Relaxed crystal structures

Ca2Cu7 (R-3m), relaxed in r2SCAN:
{"group": "R-3m", "cell": {"a": 5.115, "c": 36.803}, "sites": [["Ca", "6c", 0, 0, 0.3516], ["Ca", "6c", 0, 0, 0.4488], ["Cu", "3a", 0, 0, 0], ["Cu", "6c", 0, 0, 0.1126], ["Cu", "6c", 0, 0, 0.2214], ["Cu", "9d", 0.5, 0, 0.5], ["Cu", "18h", 0.166, 0.834, 0.9419]]}

CaCu2Ga3 (P6/mmm), relaxed in r2SCAN:
{"group": "P6/mmm", "cell": {"a": 5.325, "c": 4.042}, "sites": [["Ca", "1a", 0, 0, 0], ["Cu", "2c", "1/3", "2/3", 0], ["Ga", "3g", 0.5, 0, 0.5]]}

Ca3Cu6Zn2 (Im-3m), relaxed in r2SCAN:
{"group": "Im-3m", "cell": {"a": 9.147}, "sites": [["Ca", "12e", 0.2891, 0, 0], ["Cu", "24h", 0, 0.3301, 0.3301], ["Zn", "8c", 0.25, 0.25, 0.25]]}

CaCu2In (Pmma), relaxed in r2SCAN:
{"group": "Pmma", "cell": {"a": 5.183, "b": 4.058, "c": 7.27}, "sites": [["Ca", "2e", 0.25, 0, 0.2975], ["Cu", "2b", 0, 0.5, 0], ["Cu", "2e", 0.25, 0, 0.903], ["In", "2f", 0.25, 0.5, 0.6543]]}

CaCu2In (Fm-3m), relaxed in r2SCAN:
{"group": "Fm-3m", "cell": {"a": 6.64}, "sites": [["Ca", "4a", 0, 0, 0], ["In", "4b", 0.5, 0.5, 0.5], ["Cu", "8c", 0.25, 0.25, 0.25]]}

CaCu6Ge2 (P4/mmm), relaxed in r2SCAN:
{"group": "P4/mmm", "cell": {"a": 4.101, "c": 7.878}, "sites": [["Ca", "1a", 0, 0, 0], ["Cu", "1b", 0, 0, 0.5], ["Cu", "1d", 0.5, 0.5, 0.5], ["Cu", "4i", 0, 0.5, 0.322], ["Ge", "2h", 0.5, 0.5, 0.1595]]}

CaCu6Ge2 (P4/mmm), relaxed in PBEsol:
{"group": "P4/mmm", "cell": {"a": 4.074, "c": 7.853}, "sites": [["Ca", "1a", 0, 0, 0], ["Cu", "1b", 0, 0, 0.5], ["Cu", "1d", 0.5, 0.5, 0.5], ["Cu", "4i", 0, 0.5, 0.321], ["Ge", "2h", 0.5, 0.5, 0.1589]]}

Ca2LaCu6 (P6/mmm), relaxed in r2SCAN:
{"group": "P6/mmm", "cell": {"a": 7.253, "c": 3.936}, "sites": [["Ca", "2c", "1/3", "2/3", 0], ["La", "1a", 0, 0, 0], ["Cu", "6k", 0.3343, 0, 0.5]]}

Ca2LaCu6 (Imma), relaxed in r2SCAN:
{"group": "Imma", "cell": {"a": 12.986, "b": 7.053, "c": 7.386}, "sites": [["La", "4e", 0, 0.25, 0.5536], ["Ca", "8i", 0.3313, 0.25, 0.5435], ["Cu", "8h", 0, 0.0619, 0.1588], ["Cu", "16j", 0.3329, 0.0613, 0.1666]]}
